Relaxed surfaces of NbPtAl (Cmcm)

Miller indices refer to the conventional cell with roughly a = 5.1 Å, b = 8.8 Å, c = 8.4 Å. A slab's termination, or an adsorbate's site, needn't be the most stable one. Unless it was free, the lattice is the bulk crystal's, which may come from another functional.

A (110) slab (24 Al, 24 Nb and 24 Pt atoms), relaxed in r2SCAN:
72
Lattice="8.2992 0 0 0 10.2629 0 0 0 26.5272" pbc="T T F"
Al 6.224 0.066 7.285
Al 6.224 5.197 7.285
Al 2.075 1.091 7.811
Nb 4.652 2.613 7.759
Nb 7.797 2.613 7.759
Al 2.075 6.222 7.811
Nb 4.652 7.745 7.759
Nb 7.797 7.745 7.759
Pt 2.075 3.507 8.009
Pt 2.075 8.639 8.009
Pt 0.024 0.02 8.764
Pt 4.126 0.02 8.764
Pt 0.024 5.152 8.764
Pt 4.126 5.152 8.764
Pt 6.224 1.439 9.731
Al 6.224 3.983 9.684
Pt 6.224 6.57 9.731
Al 6.224 9.115 9.684
Al 2.075 5.085 10.239
Al 2.075 10.217 10.239
Nb 0.516 2.563 10.315
Nb 3.634 2.563 10.315
Nb 0.516 7.694 10.315
Nb 3.634 7.694 10.315
Nb 4.678 0.05 11.797
Nb 7.771 0.05 11.797
Al 6.224 2.671 11.838
Nb 4.678 5.181 11.797
Nb 7.771 5.181 11.797
Al 6.224 7.803 11.838
Pt 2.075 1.107 12.427
Al 2.075 3.799 12.436
Pt 2.075 6.238 12.427
Al 2.075 8.93 12.436
Pt 0 2.595 13.264
Pt 4.15 2.595 13.264
Pt 0 7.727 13.264
Pt 4.15 7.727 13.264
Al 6.224 1.392 14.091
Pt 6.224 4.084 14.1
Al 6.224 6.524 14.091
Pt 6.224 9.216 14.1
Nb 0.528 0.009 14.73
Nb 3.622 0.009 14.73
Al 2.075 2.52 14.689
Nb 0.528 5.141 14.73
Nb 3.622 5.141 14.73
Al 2.075 7.651 14.689
Nb 4.665 2.628 16.212
Nb 7.783 2.628 16.212
Nb 4.665 7.759 16.212
Nb 7.783 7.759 16.212
Al 6.224 0.106 16.288
Al 6.224 5.237 16.288
Al 2.075 1.208 16.843
Pt 2.075 3.752 16.796
Al 2.075 6.339 16.843
Pt 2.075 8.884 16.796
Pt 4.174 0.039 17.763
Pt 8.275 0.039 17.763
Pt 4.174 5.17 17.763
Pt 8.275 5.17 17.763
Pt 6.224 1.684 18.519
Pt 6.224 6.815 18.519
Al 6.224 4.1 18.717
Al 6.224 9.231 18.717
Nb 0.502 2.578 18.768
Nb 3.648 2.578 18.768
Nb 0.502 7.709 18.768
Nb 3.648 7.709 18.768
Al 2.075 5.125 19.242
Al 2.075 10.256 19.242

A (130) slab (32 Al, 32 Nb and 32 Pt atoms), relaxed in r2SCAN:
96
Lattice="8.2992 0 0 0 17.707 0 0 0 24.8854" pbc="T T F"
Al 6.224 1.127 7.535
Al 6.224 9.981 7.535
Pt 6.224 4.917 7.695
Pt 6.224 13.77 7.695
Al 2.075 1.528 8.392
Al 6.224 7.423 8.434
Al 2.075 10.382 8.392
Al 6.224 16.276 8.434
Pt 0.025 0.068 8.579
Pt 4.125 0.068 8.579
Pt 0.025 8.921 8.579
Pt 4.125 8.921 8.579
Nb 0.403 5.98 8.807
Nb 3.747 5.98 8.807
Nb 0.403 14.833 8.807
Nb 3.747 14.833 8.807
Nb 4.667 2.988 8.885
Nb 7.782 2.988 8.885
Nb 4.667 11.842 8.885
Nb 7.782 11.842 8.885
Pt 2.075 3.706 9.486
Pt 2.075 12.56 9.486
Al 2.075 8.052 9.657
Al 2.075 16.905 9.657
Al 6.224 5.33 10.061
Al 6.224 14.184 10.061
Pt 6.224 0.709 10.174
Pt 6.224 9.563 10.174
Nb 0.545 1.447 11.095
Nb 3.605 1.447 11.095
Al 2.075 5.89 11.088
Nb 4.612 7.369 11.066
Nb 7.837 7.369 11.066
Nb 0.545 10.3 11.095
Nb 3.605 10.3 11.095
Al 2.075 14.743 11.088
Nb 4.612 16.223 11.066
Nb 7.837 16.223 11.066
Pt 0.019 4.412 11.195
Pt 4.131 4.412 11.195
Pt 0.019 13.265 11.195
Pt 4.131 13.265 11.195
Al 6.224 2.957 11.302
Al 6.224 11.811 11.302
Pt 2.075 8.02 12.198
Pt 2.075 16.873 12.198
Al 2.075 3.582 12.277
Al 2.075 12.435 12.277
Al 6.224 0.828 12.608
Al 6.224 9.681 12.608
Pt 6.224 5.243 12.687
Pt 6.224 14.097 12.687
Al 2.075 1.452 13.584
Al 2.075 10.306 13.584
Pt 4.168 8.851 13.69
Pt 8.281 8.851 13.69
Pt 4.168 17.705 13.69
Pt 8.281 17.705 13.69
Nb 4.694 2.963 13.791
Nb 7.754 2.963 13.791
Nb 0.463 5.894 13.82
Nb 3.687 5.894 13.82
Al 6.224 7.373 13.798
Nb 4.694 11.816 13.791
Nb 7.754 11.816 13.791
Nb 0.463 14.747 13.82
Nb 3.687 14.747 13.82
Al 6.224 16.227 13.798
Pt 2.075 3.7 14.712
Pt 2.075 12.554 14.712
Al 2.075 7.933 14.824
Al 2.075 16.786 14.824
Al 6.224 5.211 15.228
Al 6.224 14.065 15.228
Pt 6.224 0.703 15.4
Pt 6.224 9.557 15.4
Nb 0.517 1.421 16.001
Nb 3.632 1.421 16.001
Nb 0.517 10.275 16.001
Nb 3.632 10.275 16.001
Nb 4.552 7.284 16.078
Nb 7.896 7.284 16.078
Nb 4.552 16.137 16.078
Nb 7.896 16.137 16.078
Pt 4.174 4.342 16.306
Pt 8.275 4.342 16.306
Pt 4.174 13.195 16.306
Pt 8.275 13.195 16.306
Al 6.224 2.881 16.493
Al 2.075 5.84 16.452
Al 6.224 11.735 16.493
Al 2.075 14.694 16.452
Pt 2.075 8.346 17.19
Pt 2.075 17.2 17.19
Al 2.075 3.282 17.35
Al 2.075 12.136 17.35

A (101) slab (24 Al, 24 Nb and 24 Pt atoms, net moment 2.3 μB), relaxed in r2SCAN:
72
Lattice="8.905 0 0 0 9.7418 0 0 0 27.8184" pbc="T T F"
Pt 7.137 5.574 7.715
Al 4.866 6.065 8.181
Al 3.937 1.255 8.312
Al 0.651 6.08 8.255
Al 8.114 1.076 8.369
Pt 8.843 3.66 8.546
Nb 1.532 8.903 8.548
Nb 2.774 3.989 8.556
Pt 4.587 8.626 8.669
Nb 5.983 3.185 8.913
Nb 7.488 7.983 8.851
Pt 1.673 1.742 9.417
Pt 2.761 6.664 9.416
Nb 6.003 0.534 10.245
Nb 7.419 5.291 10.402
Al 3.778 2.343 10.65
Al 8.269 2.42 10.648
Pt 4.449 4.857 10.603
Pt 0.004 0.021 10.705
Al 0.661 7.225 10.651
Al 5.096 7.236 10.66
Nb 1.528 4.408 10.967
Nb 2.871 9.271 10.951
Pt 7.185 7.988 11.717
Pt 6.165 3.128 11.767
Nb 1.533 1.812 12.504
Nb 2.915 6.693 12.496
Pt 4.462 1.351 12.836
Al 3.796 3.797 12.816
Al 8.275 3.754 12.81
Pt 8.876 6.215 12.845
Al 5.098 8.643 12.785
Al 0.644 8.635 12.855
Nb 7.361 0.869 13.101
Nb 5.993 5.735 13.111
Pt 1.693 4.448 13.925
Pt 2.759 9.301 13.894
Nb 5.997 3.139 14.718
Nb 7.365 8.014 14.707
Al 0.657 0.21 15.003
Al 5.082 0.253 15.008
Pt 8.896 2.657 14.983
Al 3.808 5.114 14.963
Al 8.259 5.107 15.034
Pt 4.481 7.534 14.973
Nb 2.92 2.196 15.315
Nb 1.537 7.056 15.322
Pt 7.193 0.879 16.051
Pt 6.173 5.761 16.102
Nb 1.581 4.479 16.867
Nb 2.925 9.341 16.851
Pt 4.448 3.986 17.113
Al 5.088 1.587 17.17
Al 0.674 1.665 17.169
Al 3.792 6.524 17.167
Al 8.261 6.513 17.159
Pt 0.003 8.892 17.215
Nb 5.939 8.458 17.417
Nb 7.355 3.474 17.573
Pt 2.779 2.266 18.402
Pt 1.691 7.085 18.402
Nb 7.374 0.822 18.906
Nb 5.869 5.766 18.967
Pt 8.771 5.123 19.15
Nb 1.678 0.018 19.262
Pt 4.515 0.348 19.272
Nb 2.921 4.846 19.27
Al 5.243 2.932 19.449
Al 0.515 2.752 19.506
Al 3.801 7.669 19.563
Al 8.492 7.684 19.638
Pt 6.221 8.175 20.103

A (001) slab (16 Al, 16 Nb and 16 Pt atoms), relaxed in r2SCAN with the first 16 atoms held:
48
Lattice="5.1016 0 0 0 8.905 0 0 0 29.8516" pbc="T T F"
Pt 0 0 12.088
Pt 2.551 4.453 12.088
Nb 0 2.911 12.636
Nb 2.551 7.363 12.636
Al 1.291 0.642 14.162
Al 3.811 0.642 14.162
Pt 2.551 2.742 14.162
Al 1.26 5.095 14.162
Al 3.841 5.095 14.162
Pt 0 7.194 14.162
Nb 0 2.911 15.689
Nb 2.551 7.363 15.689
Pt 0 0 16.237
Pt 2.551 4.453 16.237
Nb 2.551 1.542 16.785
Nb 0 5.994 16.785
Nb 0 2.997 7.671
Nb 2.551 7.45 7.671
Pt 2.551 4.266 7.905
Pt 0 8.719 7.905
Nb 2.551 1.487 8.562
Nb 0 5.939 8.562
Pt 0 1.698 9.982
Al 1.264 3.826 10.041
Al 3.837 3.826 10.041
Pt 2.551 6.15 9.982
Al 1.287 8.279 10.041
Al 3.815 8.279 10.041
Nb 2.551 1.526 11.531
Nb 0 5.978 11.531
Pt 0 1.73 18.305
Al 1.254 3.826 18.307
Al 3.848 3.826 18.307
Pt 2.551 6.183 18.305
Al 1.297 8.278 18.307
Al 3.805 8.278 18.307
Nb 2.551 1.537 19.857
Nb 0 5.99 19.857
Pt 0 0.014 20.351
Pt 2.551 4.466 20.351
Nb 0 2.921 20.943
Nb 2.551 7.374 20.943
Al 1.288 0.632 22.447
Al 3.813 0.632 22.447
Pt 2.551 2.784 22.426
Al 1.263 5.085 22.447
Al 3.839 5.085 22.447
Pt 0 7.237 22.426
